Relaxed structures: Fm-3m Cu(111) on Pmn21 Ag3PS4(100)

15 cells of Cu(111) on 2 of Ag3PS4(100), with [13-4] along [01-1]; the film is strained by +4.5% and +2.8% in the plane and −2.4% along its normal. The learned potential PET-MAD placed the film on the substrate, for up to three pairs of terminations. DFT then relaxed up to 6 Å on each side of the interface, with the rest of the substrate held and the rest of the film rigid, and the same atoms of each slab alone.

The interface (Ag36Cu90P12S48), relaxed in r2SCAN+rVV10:
186
Lattice="6.4887 6.8547 0 -6.4887 6.8547 0 0 0 48" pbc="T T F"
S -4.183 4.721 7.381
S 2.306 4.721 7.381
Ag -3.85 9.336 7.995
Ag 2.639 9.336 7.995
S -1.231 5.432 8.713
S -1.231 12.287 8.713
P -3.252 5.496 9.003
P 3.236 5.496 9.003
S -4.103 7.39 9.261
S 2.385 7.39 9.261
Ag -0.203 0.552 9.681
Ag -0.203 7.407 9.681
S -3.801 4.559 10.785
S 2.688 4.559 10.785
Ag -2.941 8.976 10.844
Ag 3.548 8.976 10.844
Ag 0.139 4.883 10.954
Ag 0.138 11.738 10.954
S -0.501 2.406 11.269
S -0.501 9.261 11.269
P 0.167 1.339 12.922
Ag -3.265 5.852 12.922
Ag 3.223 5.852 12.922
S -0.699 6.331 12.922
S 5.789 6.331 12.922
S -4.282 8.176 12.922
P 0.167 8.193 12.922
S 2.207 8.176 12.922
S -0.468 2.363 14.597
Ag 0.337 4.81 14.609
S -0.468 9.218 14.597
Ag 0.337 11.664 14.609
S -3.712 4.492 15.026
S 2.776 4.492 15.026
Ag -2.907 8.9 15.014
Ag 3.581 8.9 15.014
Ag -0.021 1.003 16.701
P -3.078 5.516 16.701
S -1.038 5.533 16.701
P 3.411 5.516 16.701
S -3.943 7.378 16.701
S 2.545 7.378 16.701
Ag -0.021 7.857 16.701
S -1.038 12.388 16.701
S -3.712 4.492 18.376
S 2.776 4.492 18.376
Ag -2.907 8.9 18.387
Ag 3.581 8.9 18.387
S -0.468 2.363 18.804
Ag 0.337 4.81 18.793
S -0.468 9.218 18.804
Ag 0.337 11.664 18.793
P 0.167 1.339 20.479
Ag -3.265 5.852 20.479
Ag 3.223 5.852 20.479
S -0.699 6.331 20.479
S 5.789 6.331 20.479
S -4.282 8.176 20.479
P 0.167 8.193 20.479
S 2.207 8.176 20.479
S -0.468 2.363 22.154
Ag 0.337 4.81 22.166
S -0.468 9.218 22.154
Ag 0.337 11.664 22.166
S -3.712 4.492 22.583
S 2.776 4.492 22.583
Ag -2.907 8.9 22.571
Ag 3.581 8.9 22.571
Ag 0.212 0.688 23.948
Ag 0.238 7.493 23.855
S -1.025 12.245 24.235
S -1.02 5.379 24.3
P -3.062 5.462 24.311
P 3.424 5.46 24.297
S -3.8 7.383 24.346
S 2.703 7.393 24.357
S -0.501 2.184 25.894
S -3.679 4.498 26.045
S 2.78 4.52 26.013
S -0.386 8.828 26.008
Ag -2.952 8.942 26.197
Ag 0.28 11.306 26.159
Ag 0.22 4.606 26.36
Ag 3.429 8.777 26.379
P -0.04 1.272 27.661
S 5.656 6.237 27.758
P 0.001 8.205 27.915
S -4.546 8.117 28.174
S -0.188 6.171 28.32
Ag -2.585 5.211 28.45
S 1.929 8.817 28.488
Ag 1.924 3.922 28.646
Ag 3.198 6.387 28.555
Ag 1.198 11.842 28.774
S -1.477 9.225 29.03
S -1.026 2.613 29.054
Cu 0.302 3.52 30.732
Cu -2.41 3.613 30.739
Cu 1.596 5.743 30.688
Cu -1.031 5.82 30.664
Cu -4.881 8.083 30.672
Cu 2.747 8.051 30.706
Cu -3.666 5.804 30.781
Cu -2.339 8.039 30.76
Cu 5.358 8.048 30.8
Cu 0.221 8.103 30.826
Cu 1.6 10.385 30.821
Cu -0.928 10.496 30.787
Cu 2.939 3.554 30.898
Cu 4.152 5.788 30.855
Cu 0.208 12.749 30.906
Cu 0.264 2.002 32.722
Cu -1.036 4.304 32.703
Cu 1.522 4.295 32.748
Cu -2.316 6.59 32.717
Cu 0.261 6.567 32.7
Cu 2.819 6.62 32.736
Cu -3.641 8.857 32.747
Cu 4.088 8.913 32.728
Cu -3.628 4.306 32.791
Cu -4.907 6.646 32.76
Cu 5.413 6.646 32.796
Cu -1.056 8.889 32.774
Cu 1.531 8.883 32.762
Cu -2.28 11.15 32.816
Cu 0.279 11.163 32.79
Cu 0.258 0.531 34.749
Cu -1.049 2.801 34.71
Cu 1.551 2.801 34.736
Cu -2.329 5.094 34.73
Cu 0.247 5.095 34.731
Cu 2.843 5.099 34.716
Cu -3.62 7.367 34.749
Cu -1.038 7.365 34.73
Cu 1.535 7.366 34.74
Cu 4.125 7.391 34.745
Cu 1.558 11.97 34.736
Cu -2.352 9.647 34.754
Cu 0.247 9.666 34.755
Cu 2.836 9.654 34.754
Cu -1.031 11.968 34.765
Cu -1.045 1.299 36.728
Cu -2.342 3.583 36.728
Cu 0.253 3.583 36.728
Cu 2.848 3.583 36.728
Cu -3.64 5.868 36.728
Cu -1.045 5.868 36.728
Cu 1.551 5.868 36.728
Cu 4.146 5.868 36.728
Cu -4.938 8.153 36.728
Cu -2.342 8.153 36.728
Cu 0.253 8.153 36.728
Cu 2.848 8.153 36.728
Cu -1.045 10.438 36.728
Cu 1.551 10.438 36.728
Cu 0.253 12.723 36.728
Cu 0.251 2.075 38.716
Cu -3.643 4.36 38.716
Cu -1.047 4.36 38.716
Cu 1.548 4.36 38.716
Cu -4.94 6.644 38.716
Cu -2.345 6.644 38.716
Cu 0.25 6.644 38.716
Cu 2.846 6.644 38.716
Cu 5.442 6.644 38.716
Cu -3.643 8.929 38.716
Cu -1.047 8.929 38.716
Cu 1.548 8.929 38.716
Cu 4.144 8.929 38.716
Cu -2.345 11.214 38.716
Cu 0.25 11.214 38.716
Cu 0.251 0.567 40.687
Cu -1.046 2.852 40.687
Cu 1.549 2.852 40.687
Cu -2.344 5.137 40.687
Cu 0.252 5.137 40.687
Cu 2.847 5.137 40.687
Cu -3.642 7.422 40.687
Cu -1.046 7.422 40.687
Cu 1.549 7.422 40.687
Cu 4.145 7.422 40.687
Cu -2.344 9.707 40.687
Cu 0.251 9.707 40.687
Cu 2.847 9.707 40.687
Cu -1.046 11.992 40.687
Cu 1.549 11.992 40.687

The strained slab of Fm-3m Cu(111) alone (Cu90), relaxed in r2SCAN+rVV10:
90
Lattice="6.4887 6.8547 0 -6.4887 6.8547 0 0 0 23.04" pbc="T T F"
Cu -1.054 1.26 6.57
Cu -2.352 3.545 6.57
Cu 0.244 3.545 6.57
Cu 2.839 3.545 6.57
Cu -3.65 5.83 6.57
Cu -1.054 5.83 6.57
Cu 1.541 5.83 6.57
Cu 4.137 5.83 6.57
Cu -4.947 8.114 6.57
Cu -2.352 8.114 6.57
Cu 0.243 8.114 6.57
Cu 2.839 8.114 6.57
Cu -1.054 10.399 6.57
Cu 1.541 10.399 6.57
Cu 0.244 12.684 6.57
Cu 0.243 2.035 8.54
Cu -3.65 4.32 8.54
Cu -1.055 4.32 8.54
Cu 1.541 4.32 8.54
Cu -4.948 6.605 8.54
Cu -2.352 6.605 8.54
Cu 0.243 6.605 8.54
Cu 2.839 6.605 8.54
Cu 5.434 6.605 8.54
Cu -3.65 8.89 8.54
Cu -1.055 8.89 8.54
Cu 1.541 8.89 8.54
Cu 4.136 8.89 8.54
Cu -2.352 11.175 8.54
Cu 0.243 11.175 8.54
Cu 0.243 0.529 10.525
Cu -1.054 2.814 10.525
Cu 1.541 2.814 10.525
Cu -2.352 5.098 10.525
Cu 0.243 5.098 10.525
Cu 2.839 5.098 10.525
Cu -3.65 7.383 10.525
Cu -1.055 7.383 10.525
Cu 1.541 7.383 10.525
Cu 4.136 7.383 10.525
Cu -2.352 9.668 10.525
Cu 0.243 9.668 10.525
Cu 2.839 9.668 10.525
Cu -1.054 11.953 10.525
Cu 1.541 11.953 10.525
Cu -1.054 1.311 12.511
Cu -2.352 3.596 12.511
Cu 0.244 3.596 12.511
Cu 2.839 3.596 12.511
Cu -3.65 5.881 12.511
Cu -1.054 5.881 12.511
Cu 1.541 5.881 12.511
Cu 4.137 5.881 12.511
Cu -4.947 8.166 12.511
Cu -2.352 8.166 12.511
Cu 0.243 8.166 12.511
Cu 2.839 8.166 12.511
Cu -1.054 10.451 12.511
Cu 1.541 10.451 12.511
Cu 0.243 12.736 12.511
Cu 0.241 2.087 14.499
Cu -3.652 4.372 14.499
Cu -1.057 4.372 14.499
Cu 1.539 4.372 14.499
Cu 4.134 4.372 14.499
Cu -4.95 6.657 14.499
Cu -2.354 6.657 14.499
Cu 0.241 6.657 14.499
Cu 2.836 6.657 14.499
Cu 5.432 6.657 14.499
Cu -3.652 8.942 14.499
Cu -1.057 8.942 14.499
Cu 1.539 8.942 14.499
Cu 4.134 8.942 14.499
Cu 0.241 11.227 14.499
Cu 0.242 0.58 16.47
Cu -1.056 2.865 16.47
Cu 1.54 2.865 16.47
Cu -2.353 5.15 16.47
Cu 0.242 5.15 16.47
Cu 2.838 5.15 16.47
Cu -3.651 7.434 16.47
Cu -1.056 7.434 16.47
Cu 1.54 7.434 16.47
Cu 4.135 7.434 16.47
Cu -2.353 9.719 16.47
Cu 0.242 9.719 16.47
Cu 2.837 9.719 16.47
Cu -1.056 12.004 16.47
Cu 1.54 12.004 16.47
